Relaxed crystal structures

FeNi9 (P4/m), relaxed in r2SCAN:
{"group": "P4/m", "cell": {"a": 5.517, "c": 3.496}, "sites": [["Fe", "1a", 0, 0, 0], ["Ni", "1d", 0.5, 0.5, 0.5], ["Ni", "4j", 0.1999, 0.3979, 0], ["Ni", "4k", 0.301, 0.1008, 0.5]]}

FeNi8 (C2/m), relaxed in r2SCAN:
{"group": "C2/m", "cell": {"a": 10.48, "b": 3.492, "c": 5.523, "beta": 108.5}, "sites": [["Fe", "2a", 0, 0, 0], ["Ni", "4i", 0.6654, 0, 0.0001], ["Ni", "4i", 0.5553, 0, 0.3344], ["Ni", "4i", 0.2232, 0, 0.3332], ["Ni", "4i", 0.8882, 0, 0.3314]]}

FeNi8 (Cmmm), relaxed in r2SCAN:
{"group": "Cmmm", "cell": {"a": 31.443, "b": 3.495, "c": 3.496}, "sites": [["Fe", "4g", 0.0565, 0, 0], ["Ni", "4g", 0.168, 0, 0], ["Ni", "4g", 0.2773, 0, 0], ["Ni", "4g", 0.3882, 0, 0], ["Ni", "2b", 0.5, 0, 0], ["Ni", "2d", 0, 0, 0.5], ["Ni", "4h", 0.112, 0, 0.5], ["Ni", "4h", 0.2223, 0, 0.5], ["Ni", "4h", 0.3329, 0, 0.5], ["Ni", "4h", 0.444, 0, 0.5]]}
